Relaxed structures from a DFT study of these cases:
- an O vacancy near the interface of amorphous SiO2 on amorphous InGaZnO4
- an O vacancy with added N near the interface of amorphous SiO2 on amorphous InGaZnO4

They can include metastable forms and reference structures, such as a clean host or a free molecule. Learned potentials proposed many of the starting structures, and made any amorphous part.

A periodic cell (Ga20In20NO149Si35Zn20, charge +3, net moment 2 μB), relaxed in r2SCAN:
245
Lattice="11 0 0 0 11 0 0 0 26.3236" pbc="T T T"
O 6.893 4.572 0.005
O 7.678 10.015 0.138
Si 9.378 10.131 0.065
O 4.739 10.307 0.167
O 9.842 0.575 0.499
Zn 0.5 5.815 0.51
O 1.578 7.503 0.51
O 6.792 1.933 0.557
Zn 8.905 2.161 0.613
Ga 6.325 0.178 0.721
O 2.148 2.538 0.734
O 4.679 3.773 0.664
O 2.064 10.43 0.818
In 5.44 5.841 0.94
O 9.607 6.044 0.996
O 6.699 7.502 1.146
O 10.053 9.054 1.108
Ga 0.926 8.803 1.828
Zn 3.038 3.922 1.947
In 8.695 7.607 1.875
O 9.134 3.311 2.147
In 1.879 1.051 2.171
O 1.129 4.809 2.169
O 6.059 10.855 2.491
Zn 4.583 9.474 2.559
O 4.318 5.495 2.695
Ga 10.756 3.705 2.843
O 2.692 8.525 2.797
O 10.965 7.585 3.091
O 6.026 2.949 3.202
O 0.703 10.321 3.157
O 3.495 0.001 3.318
O 0.55 2.142 3.406
O 3.197 2.605 3.424
Zn 7.876 2.598 3.355
O 8.184 8.615 3.631
Zn 3.673 7.083 3.697
Ga 5.569 4.613 3.791
Zn 0.856 6.02 3.79
Zn 7.458 10.374 3.772
O 7.03 5.738 3.88
In 5.03 1.295 3.964
O 8.564 0.954 4.133
Ga 2.247 9.883 4.104
O 5.121 8.348 4.172
O 10.402 4.666 4.461
In 10.63 0.679 4.603
Zn 6.841 7.529 4.749
In 9.97 8.271 4.792
O 2.413 6.241 4.936
Ga 2.49 2.254 5.094
O 6.251 0.016 5.243
In 8.445 5.061 5.309
O 1.694 0.61 5.424
O 4.8 4.694 5.476
O 7.34 3.302 5.597
O 2.595 9.092 5.688
Zn 5.064 9.478 5.816
O 10.126 10.029 5.79
O 4.186 1.931 5.883
O 8.608 7.054 5.879
In 7.93 1.298 6.218
O 10.099 1.97 6.239
O 1.855 3.62 6.226
Zn 10.871 3.766 6.229
Ga 3.131 4.996 6.206
O 0.205 7.171 6.175
Ga 1.953 7.572 6.479
Ga 5.711 3.617 6.723
O 6.188 8.081 6.793
In 2.032 10.568 7.24
O 9.46 4.862 7.277
O 3.152 6.435 7.398
O 4.248 10.252 7.447
O 6.185 1.919 7.484
Ga 9.983 6.722 7.507
Ga 4.545 1.083 7.572
O 6.56 5.031 7.703
Zn 9.908 10.013 7.704
Zn 5.297 6.616 7.796
O 7.901 10.726 7.796
O 4.034 3.983 7.929
Ga 7.455 8.853 7.868
Zn 10.472 1.797 8.204
O 1.701 8.663 8.195
O 2.818 1.347 8.347
O 9.177 8.249 8.293
O 0.336 0.071 8.419
O 8.592 2.286 8.427
Ga 2.472 3.161 8.542
Ga 8.003 4.087 8.513
O 0.64 3.333 8.773
O 0.346 6.238 8.842
Ga 7.07 1.206 9.11
O 4.436 7.609 9.324
In 2.293 6.966 9.398
In 4.774 9.641 9.507
O 5.197 0.693 9.556
O 6.772 8.883 9.604
Ga 10.836 4.71 9.716
O 6.655 3.212 9.776
Zn 4.953 4.169 9.884
O 8.972 4.898 9.919
Zn 0.955 9.605 9.865
O 3.209 3.189 10.37
In 3.175 1.144 10.639
O 2.94 10.09 10.587
O 10.255 10.105 10.679
O 7.799 0.589 10.773
O 3.469 5.736 10.758
In 8.341 9.396 10.815
O 6.222 5.763 10.882
Ga 4.876 6.939 11.03
O 1.419 8.035 11.097
O 9.815 2.481 11.346
Ga 7.994 5.741 11.283
Ga 10.432 0.766 11.438
In 7.76 2.626 11.413
O 0.58 4.951 11.424
O 1.217 1.207 11.555
O 8.946 7.255 11.695
Zn 2.503 4.417 11.827
O 4.782 8.498 12.021
In 0.109 6.942 12.296
O 5.958 2.587 12.583
Zn 10.361 3.874 12.629
O 8.135 4.396 12.582
In 2.742 9.133 12.571
O 3.66 0.999 12.781
O 7.55 9.459 12.762
O 9.911 0.103 13.209
Zn 7.919 0.259 13.427
Si 5.062 1.5 13.413
O 2.958 6.279 13.447
O 2.553 3.412 13.534
Ga 5.771 9.207 13.487
In 1.605 1.463 13.575
N 2.129 7.17 13.611
Zn 8.505 7.927 13.583
O 10.396 8.46 13.623
O 5.961 0.189 13.672
O 10.371 5.557 13.732
O 1.33 10.328 13.766
Si 10.754 9.964 14.049
O 10.866 2.603 14.119
In 6.895 3.731 14.196
O 8.18 2.023 14.26
O 6.637 7.757 14.373
O 4.112 9.351 14.441
O 4.774 2.533 14.725
Si 3.322 3.327 14.962
Si 9.552 2.486 15.055
Si 9.803 5.469 15.229
O 6.241 5.252 15.256
O 9.062 4.011 15.447
O 8.596 6.575 15.4
Si 6.927 6.663 15.544
O 10.296 10.108 15.593
O 3.393 4.766 15.654
O 2.456 2.174 15.81
Si 4.108 9.79 16.017
O 9.824 1.571 16.335
O 0.011 5.578 16.255
O 5.441 10.67 16.274
O 2.789 10.677 16.355
O 7.957 10.768 16.63
Si 9.552 0.007 16.709
O 6.508 7.229 16.981
O 4.205 8.557 17.032
Si 2.591 1.1 17.106
Si 6.551 0.171 17.328
Si 3.537 4.93 17.281
O 6.382 1.781 17.519
O 4.571 3.737 17.557
O 2.018 4.767 17.823
Si 0.525 5.416 17.774
Si 5.157 7.524 17.835
O 4.226 6.216 17.916
O 1.257 1.186 17.973
O 3.851 1.365 18.072
O 10.139 10.684 18.16
Si 5.082 2.409 18.272
O 0.562 6.928 18.336
O 10.495 4.47 18.577
O 6.396 10.521 18.787
Si 0.081 0.714 18.998
O 5.69 8.065 19.265
O 10.135 1.966 19.369
O 2.591 8.073 19.641
O 5.424 2.781 19.794
Si 1.145 7.351 19.774
Si 10.32 3.491 19.861
Si 5.816 9.556 19.944
O 0.685 10.985 20.287
O 3.15 3.962 20.445
O 4.298 9.912 20.387
O 0.153 8.392 20.509
O 1.346 5.994 20.616
O 0.663 3.492 20.745
O 9.051 3.982 20.745
Si 4.691 3.748 20.87
Si 3.325 8.743 20.935
O 5.316 5.245 20.955
Si 1.804 4.542 21.132
Si 0.667 9.721 21.301
O 6.69 9.703 21.28
O 4.099 7.569 21.742
O 2.172 9.428 21.837
Si 5.089 6.352 22.125
O 4.811 3.016 22.294
Si 8.773 3.918 22.34
O 6.548 6.952 22.419
O 7.441 3.061 22.636
O 10.729 10.015 22.553
O 2.015 4.687 22.716
O 6.008 0.804 22.849
Si 6.686 10.335 22.798
O 8.961 8.063 22.856
O 10.123 3.353 23.023
O 8.59 5.403 23.032
Si 6.047 2.382 23.123
O 8.251 10.601 23.138
Si 7.926 6.887 23.226
O 4.459 5.568 23.423
Si 9.437 9.542 23.368
Si 2.99 5.053 23.937
O 5.996 9.354 23.861
Si 10.584 3.422 24.578
O 5.773 2.736 24.676
O 2.399 6.344 24.739
O 0.77 2.351 24.808
O 3.019 3.705 24.847
O 7.644 6.942 24.836
O 9.797 9.542 24.938
O 10.925 4.925 25.143
O 2.864 9.097 25.088
O 3.015 0.926 25.168
Si 2.267 2.376 25.439
O 9.155 3.172 25.35
In 6.234 8.446 25.636
In 8.736 5.267 25.651
Si 2.788 7.583 25.711
Si 3.156 10.476 25.922
Si 5.982 3.21 26.199
O 4.338 7.303 26.21

A periodic cell (Ga20In20NO149Si35Zn20, charge +4, net moment 1 μB), relaxed in r2SCAN:
245
Lattice="11 0 0 0 11 0 0 0 26.3236" pbc="T T T"
O 7.685 10.014 0.14
Si 9.385 10.127 0.06
O 4.728 10.301 0.196
O 9.857 0.563 0.513
O 6.802 1.932 0.542
Zn 0.511 5.816 0.488
O 1.591 7.498 0.509
Zn 8.923 2.151 0.561
Ga 6.329 0.176 0.713
O 2.145 2.533 0.727
O 4.691 3.768 0.655
O 2.055 10.418 0.813
In 5.451 5.838 0.926
O 9.62 6.033 0.999
O 6.71 7.498 1.142
O 10.062 9.043 1.097
Ga 0.929 8.811 1.809
Zn 3.055 3.916 1.924
In 8.705 7.6 1.871
O 9.179 3.286 2.113
In 1.879 1.046 2.159
O 1.15 4.81 2.157
Zn 4.572 9.49 2.524
O 6.063 10.869 2.489
O 4.333 5.497 2.69
Ga 10.782 3.703 2.83
O 2.688 8.529 2.796
O 10.968 7.598 3.098
O 6.057 2.95 3.225
O 0.704 10.332 3.151
O 3.488 0.003 3.323
Zn 7.895 2.564 3.272
O 0.596 2.161 3.441
O 3.228 2.619 3.416
O 8.19 8.608 3.637
Zn 0.873 6.032 3.75
Zn 3.679 7.086 3.675
Ga 5.581 4.618 3.785
Zn 7.458 10.367 3.763
O 7.045 5.739 3.874
In 5.034 1.296 3.952
O 8.568 0.952 4.123
Ga 2.242 9.875 4.105
O 5.117 8.36 4.159
O 10.416 4.673 4.448
In 10.635 0.672 4.589
Zn 6.831 7.525 4.729
In 9.971 8.264 4.802
O 2.409 6.257 4.931
Ga 2.483 2.251 5.064
O 6.255 0.018 5.24
In 8.462 5.06 5.29
O 1.697 0.611 5.428
O 4.813 4.72 5.477
O 7.347 3.325 5.649
O 2.535 9.082 5.703
Zn 5.074 9.477 5.797
O 10.145 10.025 5.797
O 4.183 1.944 5.871
O 8.599 7.049 5.9
In 7.929 1.306 6.2
O 10.116 1.975 6.214
Zn 10.883 3.768 6.197
Ga 3.131 5.013 6.169
O 0.19 7.164 6.215
O 1.882 3.611 6.256
Ga 1.937 7.555 6.502
Ga 5.709 3.614 6.715
O 6.149 8.055 6.802
In 2 10.559 7.234
O 9.483 4.858 7.29
O 3.09 6.392 7.435
O 4.224 10.24 7.42
Ga 4.532 1.07 7.537
O 6.171 1.901 7.478
Ga 9.946 6.733 7.522
Zn 9.873 10.018 7.702
O 6.545 5.007 7.754
Zn 5.28 6.582 7.817
O 7.875 10.704 7.781
O 4.073 3.974 7.937
Ga 7.428 8.833 7.858
Zn 10.483 1.792 8.17
O 2.807 1.351 8.333
O 9.147 8.255 8.315
O 1.709 8.658 8.256
O 0.317 0.06 8.431
O 8.598 2.251 8.376
Ga 2.468 3.175 8.456
Ga 8.016 4.046 8.471
O 0.641 3.338 8.752
O 0.275 6.304 8.947
Ga 7.059 1.181 9.077
O 4.399 7.545 9.36
O 5.171 0.664 9.546
In 2.253 6.969 9.464
In 4.741 9.603 9.453
O 6.728 8.849 9.595
Ga 10.791 4.69 9.671
O 6.701 3.134 9.773
Zn 5.022 4.064 9.815
O 8.93 4.871 9.905
Zn 0.949 9.615 9.874
O 3.227 3.234 10.329
O 2.923 10.092 10.547
In 3.184 1.162 10.586
O 7.791 0.545 10.724
O 10.245 10.046 10.702
In 8.29 9.409 10.797
O 6.103 5.659 10.888
O 3.259 5.911 11.052
Ga 4.812 6.905 11.081
Ga 7.896 5.67 11.245
O 9.814 2.437 11.328
O 1.424 8.059 11.285
Ga 10.437 0.727 11.425
In 7.765 2.548 11.427
O 0.511 4.925 11.393
O 1.228 1.175 11.54
O 8.819 7.216 11.668
Zn 2.43 4.344 11.774
O 4.756 8.492 12.048
In 10.919 6.922 12.109
In 2.764 9.244 12.535
O 5.955 2.555 12.564
Zn 10.319 3.864 12.606
O 8.129 4.363 12.567
O 3.651 0.965 12.754
O 7.559 9.453 12.782
O 9.917 0.081 13.206
Si 5.051 1.477 13.394
Zn 7.929 0.218 13.518
O 2.545 3.413 13.505
Ga 5.768 9.202 13.489
In 1.592 1.458 13.565
Zn 8.49 7.909 13.589
O 10.413 8.415 13.579
O 5.951 0.171 13.674
O 10.415 5.583 13.703
O 1.331 10.309 13.773
Si 10.751 9.925 14.028
O 10.864 2.607 14.081
In 6.883 3.705 14.185
N 2.464 7.305 14.247
O 8.182 2.01 14.253
O 6.593 7.73 14.352
O 4.094 9.355 14.442
O 4.76 2.525 14.694
Si 3.316 3.329 14.935
Si 9.563 2.48 15.033
O 6.233 5.23 15.241
Si 9.807 5.475 15.19
O 8.581 6.569 15.335
O 1.946 7.382 15.257
O 9.076 4.011 15.406
Si 6.91 6.646 15.524
O 3.381 4.795 15.585
O 10.273 10.05 15.568
O 2.449 2.181 15.787
Si 4.114 9.807 16.025
O 10.991 5.601 16.239
O 9.863 1.542 16.288
O 2.791 10.688 16.35
O 5.453 10.668 16.269
O 7.963 10.782 16.599
Si 9.565 10.986 16.684
O 6.512 7.218 16.962
O 4.203 8.544 17.003
Si 2.588 1.115 17.099
Si 3.531 4.935 17.229
Si 6.564 0.179 17.324
O 6.385 1.789 17.495
O 4.551 3.721 17.46
O 2.014 4.77 17.764
Si 0.518 5.421 17.758
Si 5.162 7.519 17.821
O 4.232 6.207 17.877
O 1.254 1.199 17.959
O 3.854 1.374 18.056
O 10.153 10.677 18.134
Si 5.081 2.428 18.235
O 0.572 6.931 18.318
O 10.497 4.466 18.551
O 6.417 10.524 18.778
Si 0.077 0.718 18.984
O 5.696 8.07 19.241
O 10.122 1.967 19.34
O 2.599 8.06 19.633
O 5.428 2.841 19.741
Si 10.321 3.489 19.841
Si 1.146 7.35 19.766
Si 5.821 9.56 19.933
O 0.679 10.993 20.272
O 3.154 3.985 20.424
O 4.297 9.915 20.351
O 0.157 8.399 20.491
O 1.327 5.988 20.603
O 0.673 3.481 20.713
O 9.059 3.99 20.726
Si 4.697 3.778 20.846
O 5.319 5.274 20.939
Si 3.329 8.751 20.92
Si 1.8 4.54 21.119
Si 0.668 9.729 21.288
O 6.681 9.698 21.276
O 4.109 7.591 21.739
O 2.176 9.442 21.816
Si 5.091 6.367 22.122
O 4.829 3.026 22.259
Si 8.783 3.924 22.322
O 6.549 6.962 22.431
O 10.733 10.02 22.542
O 7.456 3.062 22.618
O 2.012 4.68 22.703
O 6.01 0.811 22.828
O 8.967 8.068 22.846
Si 6.686 10.341 22.791
O 10.14 3.363 22.997
O 8.597 5.407 23.015
Si 6.057 2.39 23.099
O 8.253 10.605 23.124
Si 7.937 6.89 23.218
O 4.453 5.569 23.407
Si 9.44 9.548 23.356
Si 2.989 5.048 23.925
O 5.996 9.376 23.87
Si 10.593 3.425 24.554
O 5.78 2.742 24.655
O 2.401 6.336 24.736
O 0.771 2.348 24.798
O 3.021 3.698 24.837
O 7.663 6.942 24.832
O 9.798 9.551 24.928
O 10.93 4.923 25.132
O 2.871 9.091 25.083
O 3.016 0.919 25.169
O 9.156 3.174 25.314
Si 2.268 2.371 25.429
In 8.748 5.267 25.645
In 6.252 8.438 25.625
Si 2.797 7.576 25.703
Si 3.154 10.468 25.92
Si 5.991 3.209 26.179
O 4.348 7.299 26.201
O 6.904 4.568 26.32

A periodic cell (Ga20In20NO149Si35Zn20, charge +2, net moment 1 μB), relaxed in r2SCAN:
245
Lattice="11 0 0 0 11 0 0 0 26.3236" pbc="T T T"
O 6.883 4.578 0.013
O 7.668 10.018 0.127
Si 9.367 10.127 0.064
O 4.746 10.319 0.111
O 9.829 0.579 0.465
O 6.777 1.933 0.535
Zn 0.495 5.812 0.518
O 1.565 7.509 0.507
Zn 8.889 2.162 0.624
O 4.661 3.78 0.643
Ga 6.312 0.18 0.714
O 2.14 2.542 0.722
O 2.082 10.447 0.812
In 5.426 5.846 0.951
O 9.605 6.045 0.999
O 6.703 7.495 1.135
O 10.037 9.057 1.114
In 8.694 7.598 1.899
Ga 0.909 8.791 1.851
Zn 3.019 3.924 1.952
O 9.101 3.316 2.148
In 1.879 1.053 2.172
O 1.11 4.805 2.168
O 6.039 10.838 2.475
Zn 4.569 9.461 2.59
O 4.293 5.489 2.69
Ga 10.729 3.701 2.842
O 2.666 8.52 2.807
O 10.934 7.576 3.096
O 0.692 10.316 3.147
O 5.998 2.943 3.17
O 3.486 10.989 3.328
O 0.515 2.127 3.374
O 3.169 2.586 3.412
Zn 7.856 2.614 3.392
O 8.163 8.603 3.643
Zn 3.645 7.074 3.71
Ga 5.553 4.605 3.785
Zn 0.827 6.01 3.811
Zn 7.441 10.364 3.764
O 7.013 5.731 3.876
In 5.022 1.289 3.962
O 8.548 0.939 4.114
Ga 2.226 9.887 4.121
O 5.099 8.33 4.175
O 10.379 4.66 4.458
In 10.613 0.671 4.594
Zn 6.82 7.514 4.768
In 9.949 8.263 4.813
O 2.39 6.235 4.941
Ga 2.483 2.244 5.098
O 6.233 10.998 5.231
In 8.419 5.052 5.327
O 1.681 0.598 5.416
O 4.775 4.676 5.463
O 7.324 3.273 5.551
O 2.563 9.079 5.7
Zn 5.045 9.466 5.823
O 10.118 10.027 5.796
O 4.177 1.925 5.88
O 8.586 7.046 5.892
In 7.92 1.275 6.207
O 10.083 1.962 6.225
O 1.842 3.613 6.21
Zn 10.86 3.758 6.231
Ga 3.112 4.991 6.207
O 0.186 7.155 6.187
Ga 1.93 7.564 6.512
Ga 5.685 3.595 6.711
O 6.162 8.058 6.788
O 9.455 4.846 7.28
In 2.011 10.558 7.254
O 3.12 6.414 7.414
O 4.226 10.243 7.446
O 6.176 1.9 7.465
Ga 9.966 6.71 7.524
Ga 4.53 1.073 7.578
O 6.569 5.013 7.65
Zn 9.892 9.999 7.717
Zn 5.28 6.587 7.807
O 7.878 10.707 7.789
O 4.034 3.977 7.932
Ga 7.435 8.829 7.862
Zn 10.458 1.779 8.191
O 1.689 8.646 8.223
O 2.803 1.351 8.346
O 9.159 8.239 8.301
O 0.319 0.059 8.429
O 8.577 2.265 8.417
Ga 2.462 3.168 8.549
Ga 7.975 4.062 8.504
O 0.621 3.323 8.74
O 0.313 6.243 8.876
Ga 7.059 1.169 9.086
O 4.417 7.577 9.335
In 2.278 6.947 9.441
O 5.179 0.686 9.543
In 4.758 9.621 9.512
O 6.752 8.857 9.597
Ga 10.798 4.681 9.686
O 6.631 3.195 9.756
Zn 4.938 4.154 9.921
O 8.937 4.876 9.909
Zn 0.961 9.586 9.898
O 3.184 3.21 10.38
In 3.171 1.145 10.631
O 2.926 10.082 10.588
O 10.246 10.074 10.685
O 7.768 0.556 10.758
In 8.319 9.378 10.809
O 6.186 5.729 10.87
O 3.432 5.782 10.887
Ga 4.877 6.949 11.052
O 1.416 8.018 11.171
O 9.779 2.438 11.35
Ga 7.958 5.716 11.271
Ga 10.433 0.739 11.424
In 7.726 2.594 11.388
O 0.508 4.895 11.401
O 1.211 1.206 11.542
O 8.903 7.239 11.685
Zn 2.435 4.433 11.853
O 4.854 8.55 11.992
In 0.042 6.884 12.229
O 5.937 2.604 12.576
Zn 10.3 3.851 12.619
O 8.106 4.363 12.564
In 2.786 9.126 12.582
O 3.661 0.991 12.778
O 7.602 9.467 12.795
O 9.947 0.09 13.219
Zn 7.957 0.272 13.428
Si 5.061 1.499 13.404
O 1.921 6.262 13.433
O 2.553 3.395 13.537
Ga 5.815 9.224 13.483
In 1.591 1.456 13.559
Zn 8.537 7.914 13.587
O 10.448 8.422 13.616
O 5.994 0.213 13.653
O 10.252 5.553 13.709
N 2.633 7.22 13.766
O 1.356 10.324 13.793
Si 10.782 9.936 14.047
O 10.864 2.62 14.119
In 6.89 3.725 14.192
O 8.185 2.02 14.297
O 6.66 7.735 14.358
O 4.182 9.415 14.454
O 4.773 2.524 14.728
Si 3.329 3.335 14.955
Si 9.564 2.488 15.071
Si 9.789 5.464 15.235
O 6.271 5.243 15.287
O 9.071 4.003 15.497
O 8.609 6.583 15.468
O 3.435 4.798 15.606
Si 6.942 6.666 15.552
O 10.287 10.062 15.588
O 2.464 2.24 15.861
Si 4.152 9.851 16.017
O 0.038 5.582 16.22
O 9.879 1.549 16.328
O 5.481 10.733 16.288
O 2.83 10.737 16.354
O 7.991 10.781 16.677
Si 9.589 10.99 16.706
O 6.508 7.262 16.975
Si 2.624 1.148 17.121
O 4.226 8.63 17.052
Si 3.564 4.966 17.234
Si 6.585 0.214 17.35
O 6.43 1.827 17.534
O 4.608 3.787 17.54
Si 0.551 5.424 17.738
O 2.048 4.786 17.782
Si 5.162 7.567 17.826
O 4.22 6.266 17.881
O 1.304 1.207 18.012
O 3.891 1.413 18.081
O 10.2 10.675 18.152
Si 5.119 2.461 18.261
O 0.579 6.935 18.31
O 10.529 4.476 18.554
O 6.398 10.565 18.808
Si 0.108 0.723 19
O 5.698 8.092 19.264
O 10.147 1.972 19.352
O 2.599 8.088 19.633
O 5.455 2.83 19.785
Si 10.336 3.499 19.838
Si 1.153 7.361 19.751
Si 5.819 9.581 19.947
O 0.684 0.003 20.307
O 3.156 3.974 20.433
O 4.299 9.928 20.395
O 0.159 8.402 20.487
O 1.351 6.004 20.593
O 0.672 3.501 20.735
O 9.065 3.989 20.721
Si 4.698 3.77 20.864
Si 3.327 8.755 20.932
O 5.312 5.268 20.956
Si 1.81 4.555 21.118
Si 0.666 9.724 21.299
O 6.695 9.718 21.282
O 4.094 7.582 21.742
O 2.171 9.431 21.835
Si 5.085 6.368 22.131
O 4.813 3.022 22.28
Si 8.775 3.927 22.316
O 6.542 6.968 22.419
O 7.442 3.067 22.604
O 10.73 10.003 22.555
O 2.017 4.712 22.7
O 8.955 8.068 22.844
Si 6.692 10.344 22.802
O 6.014 0.814 22.854
O 10.116 3.36 23.014
O 8.586 5.413 22.992
Si 6.051 2.396 23.113
O 8.259 10.61 23.136
Si 7.924 6.89 23.22
O 4.454 5.579 23.423
Si 9.435 9.54 23.37
Si 2.982 5.066 23.934
O 6.008 9.354 23.855
Si 10.57 3.429 24.575
O 5.779 2.768 24.658
O 2.391 6.355 24.735
O 0.759 2.36 24.796
O 3.005 3.71 24.828
O 7.645 6.935 24.827
O 9.789 9.526 24.939
O 3.003 0.935 25.142
O 10.913 4.931 25.137
O 2.851 9.104 25.079
O 9.144 3.175 25.348
Si 2.256 2.382 25.43
In 6.228 8.451 25.64
In 8.725 5.268 25.669
Si 2.776 7.595 25.712
Si 3.155 10.488 25.906
Si 5.971 3.219 26.194
O 4.327 7.312 26.21

A periodic cell (Ga20In20NO149Si35Zn20, charge +3), relaxed in r2SCAN:
245
Lattice="11 0 0 0 11 0 0 0 26.3236" pbc="T T T"
O 6.896 4.57 0.011
O 7.681 10.01 0.141
Si 9.38 10.129 0.07
O 4.739 10.305 0.159
O 9.841 0.572 0.509
O 6.788 1.927 0.539
Zn 0.5 5.809 0.51
O 1.578 7.498 0.513
Zn 8.902 2.159 0.599
Ga 6.324 0.173 0.72
O 2.152 2.529 0.732
O 4.678 3.769 0.653
O 2.07 10.425 0.818
In 5.438 5.837 0.938
O 9.608 6.036 0.998
O 6.694 7.499 1.144
O 10.054 9.048 1.111
Ga 0.928 8.793 1.832
Zn 3.038 3.91 1.947
In 8.692 7.601 1.87
O 9.131 3.298 2.143
In 1.888 1.041 2.172
O 1.128 4.795 2.164
O 6.059 10.842 2.489
Zn 4.588 9.46 2.569
O 4.316 5.48 2.692
Ga 10.757 3.686 2.835
O 2.699 8.514 2.799
O 10.969 7.574 3.09
O 6.024 2.924 3.196
O 0.711 10.306 3.157
Zn 7.876 2.572 3.347
O 3.496 10.989 3.326
O 0.548 2.123 3.397
O 3.196 2.597 3.436
O 8.181 8.594 3.632
Zn 3.674 7.069 3.699
Ga 5.566 4.59 3.782
Zn 0.854 6.006 3.786
Zn 7.455 10.351 3.773
O 7.027 5.713 3.872
In 5.035 1.274 3.974
O 8.563 0.931 4.13
Ga 2.251 9.865 4.112
O 5.123 8.329 4.181
O 10.409 4.644 4.457
In 10.633 0.656 4.593
Zn 6.84 7.5 4.754
In 9.966 8.249 4.792
O 2.412 6.224 4.931
Ga 2.501 2.23 5.107
O 6.25 10.987 5.245
In 8.445 5.029 5.295
O 1.699 0.59 5.431
O 4.799 4.669 5.469
O 7.338 3.272 5.592
O 2.584 9.065 5.695
Zn 5.068 9.449 5.835
O 10.126 10.009 5.784
O 4.192 1.909 5.897
O 8.603 7.02 5.866
In 7.938 1.271 6.216
O 10.116 1.95 6.223
Zn 10.879 3.745 6.219
Ga 3.133 4.995 6.189
O 0.201 7.138 6.167
O 1.876 3.595 6.265
Ga 1.94 7.551 6.505
Ga 5.706 3.584 6.715
O 6.181 8.04 6.807
In 2.034 10.538 7.249
O 9.465 4.829 7.267
O 3.123 6.396 7.418
O 6.184 1.883 7.48
Ga 9.975 6.694 7.498
O 4.24 10.216 7.466
Ga 4.545 1.046 7.59
O 6.563 4.991 7.703
Zn 9.896 9.985 7.699
Zn 5.288 6.579 7.822
O 7.895 10.693 7.789
O 4.067 3.964 7.94
Ga 7.451 8.82 7.877
Zn 10.482 1.766 8.186
O 1.68 8.633 8.201
O 2.807 1.341 8.345
O 9.176 8.219 8.274
O 0.331 0.039 8.413
O 8.601 2.248 8.387
Ga 2.467 3.163 8.487
Ga 8.012 4.045 8.492
O 0.635 3.302 8.773
O 0.331 6.207 8.839
Ga 7.069 1.181 9.092
O 4.407 7.557 9.344
In 2.254 6.964 9.445
O 5.169 0.674 9.556
O 6.767 8.85 9.608
In 4.77 9.604 9.557
Ga 10.802 4.675 9.691
O 6.691 3.147 9.766
Zn 5.007 4.082 9.851
O 8.94 4.892 9.901
Zn 0.901 9.595 9.863
O 3.222 3.228 10.342
In 3.152 1.151 10.617
O 2.898 10.084 10.564
O 10.203 10.114 10.675
O 7.745 0.555 10.751
O 6.129 5.676 10.843
In 8.282 9.418 10.867
O 3.304 5.896 11.018
Ga 4.846 6.927 11.068
O 1.3 8.036 11.094
O 9.772 2.458 11.346
Ga 7.914 5.698 11.254
Ga 10.421 0.759 11.449
In 7.722 2.558 11.447
O 0.51 4.912 11.409
O 1.202 1.233 11.548
O 8.837 7.235 11.686
Zn 2.431 4.36 11.788
O 4.885 8.569 11.941
In 10.985 6.91 12.203
In 2.732 9.143 12.531
O 5.92 2.607 12.578
Zn 10.291 3.87 12.624
O 8.077 4.373 12.568
O 3.639 1.008 12.761
O 7.59 9.477 12.857
O 9.904 0.108 13.223
Si 5.037 1.505 13.404
O 2.536 3.426 13.518
Ga 5.778 9.201 13.489
Zn 7.925 0.248 13.576
In 1.584 1.472 13.578
O 1.865 6.457 13.585
N 2.84 7.156 13.605
Zn 8.51 7.893 13.607
O 10.422 8.447 13.594
O 5.956 0.213 13.663
O 10.257 5.571 13.706
O 1.318 10.36 13.796
Si 10.75 9.957 14.046
O 10.848 2.633 14.109
In 6.859 3.732 14.206
O 8.17 2.045 14.299
O 6.599 7.667 14.3
O 4.171 9.383 14.477
O 4.748 2.543 14.717
Si 3.307 3.36 14.944
Si 9.556 2.509 15.074
Si 9.776 5.488 15.232
O 6.259 5.217 15.345
O 8.579 6.601 15.431
O 9.068 4.024 15.493
Si 6.904 6.663 15.543
O 3.405 4.821 15.594
O 10.254 10.065 15.585
O 2.437 2.244 15.825
Si 4.137 9.851 16.031
O 0.015 5.63 16.223
O 9.874 1.559 16.317
O 5.468 10.727 16.297
O 2.814 10.751 16.33
O 7.972 10.808 16.65
Si 9.573 0.004 16.708
O 6.481 7.313 16.942
Si 2.602 1.157 17.104
O 4.184 8.645 17.085
Si 3.548 4.979 17.228
Si 6.571 0.221 17.355
O 6.407 1.833 17.527
O 4.576 3.782 17.508
Si 0.534 5.45 17.742
O 2.031 4.806 17.771
Si 5.147 7.583 17.83
O 4.228 6.265 17.875
O 1.278 1.217 17.987
O 3.866 1.422 18.065
O 10.176 10.69 18.154
Si 5.095 2.47 18.251
O 0.575 6.954 18.325
O 10.514 4.492 18.547
O 6.411 10.568 18.812
Si 0.093 0.739 18.996
O 10.134 1.99 19.344
O 5.703 8.096 19.263
O 2.603 8.084 19.65
O 5.437 2.854 19.768
Si 10.329 3.515 19.833
Si 1.15 7.372 19.769
Si 5.824 9.584 19.951
O 0.681 0.021 20.298
O 3.154 4.002 20.433
O 4.303 9.934 20.391
O 0.159 8.422 20.495
O 1.332 6.015 20.616
O 0.672 3.507 20.719
O 9.066 4.01 20.726
Si 4.696 3.792 20.859
Si 3.329 8.768 20.941
O 5.316 5.288 20.956
Si 1.802 4.564 21.122
Si 0.667 9.747 21.299
O 6.696 9.714 21.29
O 4.1 7.601 21.761
O 2.173 9.456 21.835
Si 5.086 6.38 22.138
O 4.821 3.038 22.273
Si 8.783 3.935 22.32
O 6.545 6.973 22.441
O 7.45 3.076 22.61
O 10.728 10.029 22.553
O 2.011 4.694 22.708
O 6.014 0.823 22.839
Si 6.689 10.352 22.805
O 8.963 8.077 22.857
O 10.129 3.366 23.009
O 8.595 5.418 23.016
Si 6.055 2.404 23.104
O 8.253 10.616 23.15
Si 7.933 6.899 23.229
O 4.452 5.579 23.423
Si 9.44 9.555 23.372
Si 2.984 5.054 23.933
O 5.995 9.38 23.872
Si 10.583 3.423 24.568
O 5.784 2.761 24.657
O 2.391 6.341 24.741
O 0.767 2.351 24.805
O 3.014 3.701 24.838
O 7.656 6.945 24.841
O 9.804 9.549 24.941
O 10.921 4.923 25.141
O 2.862 9.093 25.086
O 3.011 0.922 25.162
O 9.151 3.169 25.335
Si 2.265 2.372 25.435
In 6.233 8.446 25.634
In 8.737 5.264 25.651
Si 2.785 7.58 25.71
Si 3.157 10.473 25.919
Si 5.983 3.211 26.188
O 4.337 7.298 26.205
